Rb2MgFeH6 (P-3m1)

The starting structure is a guess, made by putting other elements into another crystal's structure, and relaxing or resizing it with learned potentials.

The geometry is from HSE06 (our DFT code, 420 eV cutoff) under symmetry constraints. Single-point runs followed with LAK (VASP). Values from r2SCAN (our DFT code) and the machine-learned potential MACE-MPA-0+D3(BJ) follow a separate relaxation.

Computing times, on virtual CPUs of a shared AMD EPYC server
Method | k-points | One run
HSE06 (our DFT code) | 5×5×6 | 38 s on 2 CPUs
HSE06 (VASP) | 3×3×3 | not given
r2SCAN (our DFT code) | 5×5×6 | 26 s on 1 CPU
LAK (VASP) | 5×5×6 | not given
v2-sregTM (VASP) | 5×5×6 | not given
HSE12s (VASP) | 3×3×3 | not given
MACE-MPA-0+D3(BJ) | n/a | under 1 s on 1 CPU
One run is the wall time to compute the 10-atom cell from scratch, at fixed geometry with those k-points, plus any analysis of its bands, orbitals and charges, which differs between methods. Semilocal runs correct the energies, forces and stresses of HSE06 (VASP) for a coarse k-mesh, and a single run's time leaves them out.

The properties listed below are for a state with no moment on Fe.

data_Rb2MgFeH6
_symmetry_space_group_name_H-M 'P-3m1'
_symmetry_Int_Tables_number 164
_cell_length_a 6.015
_cell_length_b 6.015
_cell_length_c 4.783
_cell_angle_alpha 90
_cell_angle_beta 90
_cell_angle_gamma 120
loop_
_atom_site_label
_atom_site_fract_x
_atom_site_fract_y
_atom_site_fract_z
H1 0.2597 0.1299 0.3023
Mg1 0 0 0
Fe1 0 0 0.5
Rb1 0.3333 0.6667 0.2911

Property | Method and value
Band gap (eV) | HSE06 gives 3.72, r2SCAN gives 1.98, LAK gives 2.23
Formation energy (eV/atom) | HSE06 gives −0.254, r2SCAN gives −0.292, MACE-MPA-0+D3(BJ) gives −0.305
Volume per atom (Å³) | HSE06 gives 14.99, r2SCAN gives 14.90, MACE-MPA-0+D3(BJ) gives 13.94
Bulk modulus (GPa) | MACE-MPA-0+D3(BJ) gives 27
Harmonic-mean electron mass (m_e) | r2SCAN gives 1.420, LAK gives 1.409
Shear modulus (GPa) | MACE-MPA-0+D3(BJ) gives 11
Debye temperature from elasticity (K) | MACE-MPA-0+D3(BJ) gives 264
Highest TO phonon at Γ (cm⁻¹) | MACE-MPA-0+D3(BJ) gives 1525

In HSE06 the valence edge is mainly Fe d.

At 0 K, PBEsol in our DFT code finds no imaginary vibration at the zone centre.